Relaxed point defects in CaCu3MnRu3O12 (R-3)

Each is one defect in a periodic cell, named by the atoms that it adds and removes. Nearby atoms may have rearranged, and its site needn't be the most stable one. Unless it was free, the lattice is the bulk crystal's, which may come from another functional.

One O vacancy (Ca4Cu12Mn4O47Ru12, net moment 26 μB), relaxed in r2SCAN:
79
Lattice="5.1941 -8.9965 0 -10.3883 0 0 5.1941 -2.9988 -8.5126" pbc="T T T"
Cu 5.189 -11.976 -8.48
O 6.736 -9.099 -8.47
O 4.487 -7.605 -8.468
Cu 2.581 -7.493 -8.497
Cu 7.786 -7.494 -8.511
O 4.31 -10.275 -8.448
O -0.913 -9.618 -7.94
O 3.609 -4.943 -7.949
O -2.71 -3.389 -7.934
Ru 5.204 -6.019 -7.469
Ru 2.583 -10.49 -7.43
Ru 7.784 -10.472 -7.436
Mn -0.004 -5.978 -7.417
O 6.777 -7.082 -6.95
O 6.092 -11.319 -6.921
O 2.68 -8.584 -6.929
O -4.477 -4.502 -6.496
O 0.859 -10.689 -6.403
Cu -0.017 -8.983 -6.364
Ca 5.18 -8.993 -6.358
Cu -2.587 -4.513 -6.397
Cu 2.6 -4.475 -6.37
O 3.63 -2.86 -6.406
O -0.873 -7.253 -6.299
O 1.548 -6.088 -6.307
O -0.671 -4.571 -6.312
O 3.575 -10.954 -5.799
O -2.558 -9.405 -5.763
O 4.28 -6.617 -5.828
Ru -2.605 -7.48 -5.314
Ru 2.582 -7.485 -5.303
Mn -5.195 -3.029 -5.331
Ru -0.002 -2.962 -5.292
O 0.883 -8.367 -4.798
O -2.522 -5.572 -4.815
O 1.598 -3.997 -4.794
O 5.857 -10.379 -4.306
O 3.613 -8.875 -4.288
O 6.053 -7.711 -4.322
Cu 5.186 -5.994 -4.251
Cu 2.561 -10.485 -4.235
Cu -2.399 -10.434 -4.207
Ca -0.001 -5.961 -4.248
O -6.067 -4.273 -4.174
O -3.683 -3.087 -4.154
O -1.647 -7.966 -3.679
O 2.507 -6.384 -3.682
O -0.921 -3.614 -3.685
Mn 5.183 -9.007 -3.196
Ru -0.038 -8.941 -3.152
Ru -2.61 -4.486 -3.183
Ru 2.607 -4.472 -3.18
O -4.289 -5.375 -2.678
O -7.476 -2.538 -2.723
O -3.655 -1.038 -2.674
O 0.689 -7.378 -2.177
O -1.554 -5.888 -2.194
O 0.867 -4.691 -2.182
O -3.659 -9.108 -2.055
O 4.512 -7.583 -2.058
Cu -2.625 -7.487 -2.117
Cu 2.6 -7.484 -2.116
Cu -0.01 -2.994 -2.13
O -0.884 -1.28 -2.066
Ca -5.167 -3.033 -2.032
O -6.793 -4.95 -1.556
O -2.695 -3.396 -1.545
O -6.099 -0.611 -1.528
Mn -0.02 -5.986 -1.055
Ru -7.779 -1.486 -1.056
Ru -2.614 -1.484 -1.056
Ru -5.2 -5.996 -1.049
O 2.675 -8.586 -0.557
O 0.926 -2.404 -0.59
O -3.602 -7.023 -0.543
O -4.526 -4.387 -0.03
O -6.749 -2.874 -0.023
O -4.323 -1.691 -0.023
Ca -0.016 -0.002 0
